Relaxed structures: amorphous Fe73B20Ta7

A learned potential made each cell by melting and quenching, and DFT then relaxed it at 0 K.

A cell of the glass, with its volume free (B19Fe71Ta7), relaxed in r2SCAN:
97
Lattice="10.217 0 0 0 10.217 0 0 0 10.217" pbc="T T T"
B 6.032 0.875 0.05
Fe 0.928 3.52 0.003
Fe 3.452 3.934 0.132
Fe 4.497 9.651 0.149
Fe 2.406 1.407 0.222
Fe 7.341 9.181 0.256
Fe 7.583 6.632 0.392
B 0.069 1.431 0.465
Fe 4.463 6.125 0.516
Fe 5.603 2.972 0.622
Fe 7.846 1.471 0.69
Fe 8.11 4.091 0.708
Fe 9.739 7.933 0.665
Fe 1.795 9.133 0.678
B 3.587 7.906 1.232
Ta 1.821 6.15 1.292
B 0.017 4.553 1.532
Fe 5.811 8.015 1.653
Fe 9.272 10.066 1.677
Fe 6.239 5.158 1.829
B 8.136 8.039 1.888
Fe 3.966 1.852 2.038
Fe 6.251 0.282 2.12
Fe 1.203 0.893 2.143
Fe 9.491 2.583 2.105
Fe 1.848 3.402 2.096
Fe 4.088 4.253 2.492
Fe 9.461 6.321 2.467
Fe 3.623 9.519 2.507
Fe 6.654 2.803 2.724
B 8.058 1.14 2.929
B 7.95 4.572 3.023
Fe 4.372 6.622 3.013
Ta 0.881 8.613 3.091
Fe 7.223 6.77 3.237
B 4.868 0.728 3.562
B 0.871 2.391 3.575
Fe 8.092 9.167 3.573
Fe 0.159 4.431 3.659
Fe 2.193 5.845 3.913
Fe 2.605 1.014 3.971
Fe 6.056 4.759 4.294
Fe 3.01 8.115 4.342
Ta 5.718 8.721 4.278
Ta 9.82 0.688 4.446
Fe 8.433 2.93 4.353
Fe 2.533 3.414 4.363
Fe 4.798 2.598 4.543
B 4.004 4.833 4.496
Fe 6.782 1.064 4.672
B 9.605 8.703 4.911
Fe 8.346 5.34 4.972
Fe 0.27 6.835 4.955
B 6.504 6.632 5.17
Fe 4.331 0.19 5.447
Fe 0.491 2.793 5.541
Fe 4.49 6.443 5.642
B 0.136 4.862 5.707
Fe 8.251 7.458 5.822
Fe 2.019 9.705 5.872
B 4.05 8.454 6.09
Fe 2.796 1.875 6.338
Fe 6.807 3.656 6.326
B 8.997 3.945 6.298
Fe 2.134 4.775 6.317
Fe 8.153 9.674 6.303
B 6.203 0.065 6.44
Fe 4.413 4.038 6.434
Fe 6.146 8.24 6.768
Ta 8.314 1.811 6.91
Ta 2.187 7.335 6.885
Fe 0.036 8.774 6.869
Fe 5.342 1.844 6.99
Fe 6.421 5.9 7.097
Fe 0.503 1.064 7.15
Fe 9.969 6.127 7.311
B 4.395 7.495 7.53
Fe 0.366 3.625 7.747
Fe 4.311 9.687 7.778
Fe 8.179 4.557 8.191
Fe 4.09 5.531 8.234
Fe 2.71 3.075 8.302
Fe 6.741 0.004 8.459
Fe 8.305 7.69 8.458
Fe 2.074 9.969 8.539
B 4.849 3.491 8.582
Fe 1.806 5.466 8.847
Fe 6.797 2.523 8.875
Fe 0.755 7.717 9.008
B 0.884 1.714 9.056
Fe 5.758 7.685 9.123
Ta 9.543 10.019 9.148
Fe 4.394 1.502 9.168
Fe 9.143 2.609 9.321
Fe 3.196 7.717 9.344
Fe 6.158 4.972 9.404
Fe 9.77 5.601 9.865

A cell of the glass, with its volume free (B21Fe75Ta7), relaxed in r2SCAN:
103
Lattice="10.405 0 0 0 10.405 0 0 0 10.405" pbc="T T T"
Ta 9.423 2.528 0.25
Fe 5.722 0.333 0.598
Fe 7.851 6.449 0.616
Fe 1.659 3.734 0.669
Fe 10.231 6.472 0.65
Fe 3.808 2.44 0.841
Fe 10.15 10.322 0.823
Fe 6.296 8.385 0.867
B 5.322 4.011 0.953
Fe 3.75 9.419 1.07
B 7.843 9.934 1.051
Fe 3.626 5.146 1.334
B 1.795 6.161 1.335
Fe 2.283 0.673 1.412
Fe 1.387 8.558 1.485
Fe 7.661 1.437 1.559
B 5.825 2.376 1.64
Fe 7.391 4.12 1.703
Fe 10.024 4.538 2.097
Fe 8.97 8.383 2.135
Fe 0.674 2.152 2.202
Fe 5.686 6.123 2.171
B 8.964 2.788 2.611
B 0.775 0.162 2.694
Fe 3.105 7.17 2.734
Fe 5.031 8.607 2.812
Fe 4.828 0.826 2.909
Fe 4.763 3.601 2.886
Fe 7.088 9.925 2.936
Fe 8.412 6.03 2.971
Fe 1.955 4.596 3.12
Fe 0.602 6.76 3.088
Fe 2.867 2.293 3.415
B 3.973 5.439 3.441
Fe 2.695 9.777 3.393
Fe 6.844 2.331 3.497
B 10.37 3.099 3.9
Ta 9.094 0.955 3.969
Fe 6.936 7.632 3.952
Fe 0.238 9.166 3.965
B 9.305 7.53 4.053
B 1.911 8.041 4.153
Fe 8.496 3.996 4.294
Fe 6.152 4.843 4.347
Fe 1.26 1.091 4.645
B 3.493 0.634 4.75
Fe 4.745 6.827 4.728
Fe 0.066 5.174 4.875
Fe 5.023 2.204 5.028
Fe 6.421 0.264 5.14
Fe 3.772 4.244 5.146
Fe 8.443 9.077 5.135
Fe 4.488 9.178 5.052
Fe 2.379 6.228 5.169
Fe 1.549 3.466 5.446
B 3.063 2.112 5.588
Fe 8.49 6.523 5.642
B 6.47 6.441 5.746
Fe 0.282 7.653 5.745
Fe 7.426 2.673 5.856
Fe 2.176 9.274 6.034
Fe 9.921 2.308 6.08
B 7.154 4.835 6.144
B 5.621 3.788 6.215
B 3.558 7.624 6.214
Fe 10.347 10.218 6.246
Fe 6.442 8.39 6.479
Fe 4.038 0.452 6.822
Fe 8.134 0.407 6.858
Fe 9.045 4.407 6.901
Fe 3.943 3.105 7.327
Ta 4.729 5.91 7.321
Ta 1.7 1.579 7.4
Fe 5.966 1.773 7.396
Fe 2.117 4.721 7.366
Fe 8.833 8.427 7.635
B 0.663 8.775 7.562
Fe 10.387 6.208 7.746
Fe 7.565 6.286 7.83
Fe 2.192 7.343 7.766
Fe 4.197 8.696 7.811
Fe 6.589 4.117 7.979
Fe 8.495 2.435 8.179
Fe 6.198 10.057 8.409
Fe 0.364 3.558 8.566
Fe 10.1 0.136 8.666
B 2.47 3.129 9.019
Fe 6.159 7.754 8.996
Fe 3.956 1.23 9.16
B 9.054 6.816 9.24
Ta 2.264 9.665 9.317
Fe 4.059 4.24 9.492
Fe 8.511 4.677 9.482
Fe 0.376 8.087 9.491
Fe 8.007 0.531 9.619
Fe 1.884 5.598 9.576
B 4.727 9.367 9.703
Ta 6.384 2.642 9.857
Fe 1.374 1.606 9.961
Fe 5.973 5.507 10.021
Fe 8.485 8.589 10.072
B 0.022 4.645 10.296
Ta 3.789 7.196 10.26

A cell of the glass, with its volume free (B19Fe71Ta7), relaxed in r2SCAN:
97
Lattice="10.2376 0 0 0 10.2376 0 0 0 10.2376" pbc="T T T"
B 6.5 10.154 0.051
Fe 1.671 2.922 0.201
Fe 8.804 5.833 0.175
Fe 5.785 2.019 0.329
Fe 4.941 5.659 0.361
B 1.79 8.625 0.637
Fe 3.242 7.213 0.828
Fe 5.861 8.246 0.83
B 7.005 6.516 0.927
Fe 1.91 0.598 0.955
Fe 4.543 10.206 1.105
Fe 3.692 2.334 1.302
Fe 0.038 9.325 1.485
Fe 9.93 1.638 1.694
Fe 7.901 2.97 1.651
Ta 0.001 4.318 1.818
Fe 0.933 6.789 1.805
Fe 7.416 0.059 1.864
Fe 2.912 4.573 1.897
Fe 5.463 3.935 1.981
Fe 8.388 7.878 2.3
B 4.294 8.134 2.337
Fe 5.509 6.555 2.494
Fe 7.486 5.249 2.58
Fe 2.518 9.034 2.555
Fe 5.734 1.675 2.821
B 8.084 1.562 3.076
Fe 1.745 2.607 3.054
Fe 3.432 0.932 3.181
B 3.97 3.091 3.252
Fe 5.605 9.352 3.258
Ta 2.817 6.522 3.51
Fe 9.284 10.211 3.544
Fe 0.529 8.267 3.651
B 7.504 9.119 3.821
B 8.913 4.317 3.87
Fe 9.262 6.309 3.926
Fe 7.141 3.18 4
Fe 0.942 4.707 4.067
Fe 9.607 2.38 4.193
Fe 1.303 0.417 4.317
Fe 5.113 4.995 4.302
Fe 7.003 7.112 4.296
Fe 4.687 7.691 4.66
Fe 2.944 3.874 4.948
B 2.809 1.653 5.14
Fe 4.881 2.353 5.129
Fe 4.165 10.208 5.129
Ta 7.171 0.88 5.167
Fe 2.508 8.452 5.246
Fe 7.358 4.99 5.282
Fe 8.818 8.642 5.275
B 0.637 9.081 5.698
Ta 0.704 6.707 5.808
Fe 1.077 2.548 5.929
Fe 9.676 4.495 5.862
Fe 3.372 6.119 6.048
Fe 6.408 8.797 5.991
B 6.67 3.134 6.084
Fe 9.846 0.508 6.254
Fe 8.383 6.702 6.524
Fe 5.861 6.517 6.726
Fe 4.814 4.273 6.788
Fe 2.174 0.055 6.927
Fe 8.654 2.339 6.928
Fe 4.101 8.376 7.024
Fe 3.327 2.322 7.098
Fe 4.995 0.434 7.196
Fe 2.033 4.471 7.482
Fe 7.654 0.004 7.571
B 10.222 3.632 7.599
Fe 9.867 8.513 7.574
Ta 7.807 4.559 7.836
B 7.609 8.116 7.767
Fe 1.958 7.475 7.893
Fe 5.992 2.556 7.98
Fe 0.033 5.717 8.104
Fe 0.805 1.817 8.368
Fe 3.85 6.091 8.428
B 9.542 0.266 8.469
B 5.592 4.861 8.624
B 8.715 6.954 8.602
Fe 5.876 8.91 8.631
B 5.956 0.741 8.916
Fe 6.666 6.659 9.12
Fe 1.073 9.639 9.145
Fe 3.615 1.167 9.216
Fe 3.301 8.963 9.318
Fe 3.921 3.657 9.376
Ta 8.089 1.668 9.621
Fe 9.745 3.659 9.584
B 4.745 7.504 9.573
Fe 0.319 7.402 9.855
Ta 8.386 8.872 9.893
Fe 1.75 5.355 9.961
B 10.109 0.664 10.132
Fe 6.844 4.215 10.202

A cell of the glass, with its volume free (B21Fe75Ta7), relaxed in r2SCAN:
103
Lattice="10.3976 0 0 0 10.3976 0 0 0 10.3976" pbc="T T T"
Fe 9.339 1.511 0.048
Fe 1.469 5.306 0.175
B 5.091 4.683 0.461
Fe 7.091 3.913 0.642
Fe 3.003 3.24 0.862
Fe 3.611 9.518 0.931
Ta 1.563 0.756 0.971
Fe 6.454 1.658 1.03
Ta 9.547 4.218 1.048
Fe 7.676 7.978 1.124
B 5.515 10.229 1.095
Fe 5.729 6.452 1.238
Fe 1.115 8.613 1.461
Fe 3.506 5.484 1.59
B 5.521 8.571 1.713
Fe 9.42 9.796 1.654
B 8.261 1.123 1.891
Fe 4.013 1.34 1.96
B 1.728 6.575 2.09
Fe 9.979 6.59 2.136
Fe 5.287 3.534 2.175
Fe 1.358 4.423 2.419
Fe 3.601 7.746 2.43
Fe 10.242 2.062 2.46
Fe 7.05 9.915 2.454
B 1.968 2.336 2.559
Fe 8.011 3 2.727
B 2.563 9.65 2.736
Ta 7.617 5.721 2.83
Fe 4.753 9.87 3.38
Fe 3.292 3.512 3.544
Fe 4.982 5.511 3.543
Fe 6.25 7.806 3.518
Fe 0.602 10.239 3.476
Fe 6.395 1.549 3.591
Fe 8.685 8.265 3.576
Fe 9.733 4.463 3.717
B 0.753 5.931 3.737
B 6.451 3.956 3.756
Fe 0.978 7.969 3.809
Fe 8.774 0.62 3.901
Fe 2.765 6.18 3.934
B 4.395 1.813 3.952
Fe 2.597 0.863 4.153
B 4.466 7.355 4.342
Fe 1.054 2.881 4.411
B 9.285 2.585 4.511
Fe 3.027 8.835 4.805
Fe 7.077 9.782 4.985
B 3.73 4.707 5.147
Fe 5.234 3.246 5.189
Fe 7.819 4.138 5.166
Fe 9.615 6.453 5.183
Fe 4.971 0.638 5.526
B 1.285 9.713 5.482
Fe 1.601 5.02 5.569
Fe 6.011 5.901 5.601
Fe 9.655 9.15 5.589
Fe 0.199 1.151 5.774
Fe 5.188 8.538 5.8
Fe 2.954 2.488 6.012
Ta 7.65 1.706 6.088
Fe 3.632 6.623 6.123
Fe 9.849 3.794 6.187
Fe 7.63 7.887 6.3
Fe 1.402 7.655 6.382
Fe 3.012 0.063 6.787
B 0.138 5.632 7.009
Fe 6.395 3.93 7.182
Fe 8.183 5.708 7.253
Ta 3.989 4.448 7.445
B 1.377 1.534 7.465
Fe 4.997 1.93 7.46
B 8.363 3.528 7.485
Fe 0.748 9.861 7.532
Fe 1.329 3.708 7.604
Fe 9.823 7.559 7.721
Ta 6.058 9.89 7.741
Fe 8.614 10.124 7.673
Fe 5.74 6.995 7.764
Fe 9.746 1.982 8.03
Fe 3.493 8.19 7.969
Fe 1.767 6.06 8.297
B 1.32 8.123 8.624
Fe 2.836 2.024 8.781
Fe 9.709 4.616 8.794
Fe 7.806 8.129 8.906
Ta 7.216 2.121 8.96
B 0.835 0.989 9.149
Fe 6.387 5.027 9.172
B 2.626 4.135 9.3
Fe 2.396 9.846 9.35
Fe 4.116 6.015 9.516
Fe 4.751 0.633 9.698
Fe 4.857 3.032 9.732
Fe 10.115 9.521 9.729
B 6.393 6.915 9.782
Fe 0.91 2.983 9.996
Fe 5.286 8.546 9.961
Fe 10.353 7.135 10.147
Fe 7.414 10.183 10.24
Fe 8.276 6.05 10.257
Fe 2.582 7.515 10.383
